Relaxed point defects in HgZn3Te4 (Pmn21)

Each is one defect in a periodic cell, named by the atoms that it adds and removes. Nearby atoms may have rearranged, and its site needn't be the most stable one. Unless it was free, the lattice is the bulk crystal's, which may come from another functional.

One interstitial O atom (Hg6OTe24Zn18, charge -2), loosely relaxed in r2SCAN+rVV10:
49
Lattice="0 7.551 -7.1916 8.721 0 -7.1916 -8.721 -7.551 -7.1916" pbc="T T T"
Te 0.022 1.051 -18.934
Zn -0.013 -1.405 -18.083
Te -0.007 -1.34 -15.458
Te 2.326 2.496 -15.302
Te -4.41 -1.207 -15.211
Zn -2.2 -2.509 -14.565
Zn 2.193 -2.508 -14.605
Hg -0.017 -6.287 -14.505
Zn 4.399 1.239 -14.391
Zn 6.505 4.989 -14.445
Zn -4.404 1.296 -14.301
Hg -0.003 1.329 -14.221
Te -2.248 -2.492 -11.967
Te 2.249 -2.448 -12.007
Te -4.198 -6.066 -11.77
Te -6.607 -2.592 -11.812
Te 4.351 1.385 -11.77
Te 2.117 4.965 -11.776
Te 6.574 4.953 -11.811
Te -4.509 1.591 -11.716
Te -0.005 1.058 -11.46
Zn -6.435 -5.067 -10.91
Hg -4.371 -1.03 -10.887
Zn -2.153 2.456 -10.89
Zn 6.531 2.521 -10.851
Zn 2.098 2.485 -10.842
Hg 4.328 6.451 -10.83
Zn 0.006 -1.929 -10.727
Hg 4.437 -1.251 -10.741
Zn -1.56 -4.691 -10.621
Zn 1.635 -4.674 -10.648
O 0.043 -3.752 -10.024
Te -6.429 -5.003 -8.269
Te -2.276 2.553 -8.217
Te 2.273 2.559 -8.196
Te 6.391 2.556 -8.238
Te -0.026 6.118 -8.232
Te -2.317 -5.051 -8.117
Te 0.008 -1.355 -8.125
Te -4.292 -1.258 -8.064
Te 4.318 -1.256 -7.948
Zn -2.145 -2.586 -7.23
Zn 2.119 -2.603 -7.212
Hg -0.018 1.231 -7.161
Zn 4.315 1.28 -7.16
Zn 2.157 5.013 -7.242
Te -2.036 -2.585 -4.586
Te 0.029 1.254 -4.355
Zn 0.041 -1.302 -3.667

One interstitial O atom (Hg6OTe24Zn18), loosely relaxed in r2SCAN+rVV10:
49
Lattice="0 7.551 -7.1916 8.721 0 -7.1916 -8.721 -7.551 -7.1916" pbc="T T T"
Te -0.035 1.264 -18.795
Zn -0.05 -1.25 -18.021
Zn 1.97 2.737 -17.977
Te -0.002 -1.419 -15.406
Te 2.284 2.553 -15.396
Te -4.368 -1.333 -15.272
Zn -4.206 1.182 -14.62
Zn -2.182 -2.553 -14.456
Hg 0.046 -6.324 -14.402
Zn 2.149 -2.565 -14.374
Hg 0.014 1.213 -14.375
Zn 4.37 1.304 -14.432
Zn 6.529 5.014 -14.444
Te -3.931 1.196 -11.988
O -5.239 2.605 -11.919
Te -4.385 -6.115 -11.79
Te -6.721 -2.564 -11.813
Te -2.15 -2.47 -11.814
Te 1.93 -2.386 -11.78
Te 4.406 1.411 -11.804
Te 2.034 5.023 -11.831
Te 6.628 4.993 -11.813
Te 0.112 1.296 -11.572
Zn -2.191 -4.95 -10.917
Hg 4.339 6.313 -10.878
Zn -6.545 -4.996 -10.758
Zn -0.113 -1.186 -10.781
Hg 4.268 -1.244 -10.758
Zn -2.024 2.571 -10.82
Zn 2.274 2.593 -10.842
Zn 6.562 2.553 -10.828
Hg -4.514 -1.275 -10.715
Te -2.197 -4.954 -8.288
Te -0.037 -1.373 -8.171
Te 6.468 2.539 -8.194
Te -2.262 2.566 -8.209
Te 2.285 2.55 -8.207
Te -0.009 6.139 -8.216
Te -6.356 -5.022 -8.127
Te 4.346 -1.237 -7.959
Te -4.398 -1.247 -7.934
Zn 2.148 -2.543 -7.267
Zn 2.152 4.999 -7.253
Zn -2.213 -2.538 -7.228
Zn 4.356 1.303 -7.219
Hg 0.002 1.265 -7.147
Te -2.164 -2.554 -4.594
Te 0.019 1.247 -4.349
Zn -0.06 -1.3 -3.653

One interstitial O atom (Hg12OTe48Zn36, charge -1, atomic moments summing to 0.7 μB), relaxed in r2SCAN+rVV10:
97
Lattice="8.721 7.551 -7.1916 -8.721 7.551 -7.1916 0 15.1021 7.1916" pbc="T T T"
Te -2.074 12.549 -11.758
Te 2.09 12.525 -11.789
Te 0.041 16.351 -11.526
Zn -0.008 21.358 -10.892
Zn 0.026 13.813 -10.807
Te -0.156 21.195 -8.295
Te -6.445 10.134 -8.194
Te 2.274 10.125 -8.18
Te 6.439 10.162 -8.185
Te 0.027 13.745 -8.174
Te -2.243 17.632 -8.18
Te -2.256 10.175 -8.143
Te 2.286 17.925 -8.1
Te -4.358 13.894 -7.969
Te 4.335 13.94 -7.973
Zn 6.508 12.618 -7.264
Zn 4.282 16.489 -7.251
Hg 0.004 8.772 -7.171
Zn -4.347 8.924 -7.185
Zn 4.371 8.855 -7.227
Zn -6.525 12.573 -7.228
Zn -2.15 12.626 -7.215
Zn 2.194 12.574 -7.229
Zn -4.36 16.421 -7.247
Hg 0.158 16.396 -7.187
Zn -2.254 20.066 -7.22
Hg 0.202 23.827 -7.216
Zn 2.158 20.896 -7.016
O 2.096 22.778 -6.525
Te -2.074 5.007 -4.604
Te 2.099 4.994 -4.594
Te -4.356 8.98 -4.552
Te 4.388 8.975 -4.59
Te -6.631 12.527 -4.603
Te 6.627 12.532 -4.641
Te -2.089 12.555 -4.593
Te 2.097 12.56 -4.596
Te 4.379 16.536 -4.588
Te -4.346 16.56 -4.62
Te -2.078 20.101 -4.585
Te -4.357 24.073 -4.568
Te 2.071 20.047 -4.525
Te 4.401 24.1 -4.521
Te 0.027 8.801 -4.363
Te -0.019 16.341 -4.361
Te -0.056 23.908 -4.353
Zn -6.546 17.708 -3.733
Hg -4.365 6.318 -3.596
Zn 0.013 6.271 -3.645
Hg 4.365 6.342 -3.587
Zn -2.152 10.113 -3.629
Zn 2.209 10.116 -3.635
Zn 6.573 10.108 -3.617
Zn -0.004 13.813 -3.634
Hg -4.393 13.933 -3.639
Hg 4.388 13.905 -3.616
Zn 2.173 17.601 -3.599
Zn 6.578 17.654 -3.611
Hg -4.349 21.425 -3.564
Zn 0.022 21.387 -3.616
Hg 4.28 21.468 -3.578
Zn 2.156 25.149 -3.634
Zn -2.189 25.208 -3.578
Zn -6.512 10.103 -3.503
Zn -2.173 17.688 -3.548
Te -6.426 17.912 -1.134
Te 0.008 6.139 -1.012
Te -2.255 10.098 -0.998
Te 2.279 10.151 -1.003
Te 0.033 13.746 -1.003
Te 6.563 17.626 -0.954
Te 2.307 17.661 -0.969
Te 0.001 21.238 -0.976
Te -4.169 13.811 -0.871
Te -2.461 17.623 -0.942
Te 4.362 13.893 -0.801
Te 4.398 21.416 -0.756
Te -4.315 21.505 -0.76
Zn 2.192 12.617 -0.071
Hg -0.096 16.434 -0.061
Zn -2.182 20.06 -0.064
Hg 0.016 8.767 -0.025
Zn -2.068 12.518 -0.015
Zn 4.419 16.403 -0.001
Zn 2.206 20.125 -0.041
Zn 6.589 20.1 -0.01
Zn -6.532 20.277 -0.037
Hg -0.016 1.32 0.065
Zn -4.961 16.114 0.154
Te -2.113 12.547 2.623
Te 2.08 12.61 2.553
Te 0.014 8.791 2.779
Te 0.007 16.344 2.779
Zn 2.165 17.643 3.549
Zn -0.028 13.828 3.553
Zn -2.128 17.671 3.567
Te -0.018 13.794 6.201
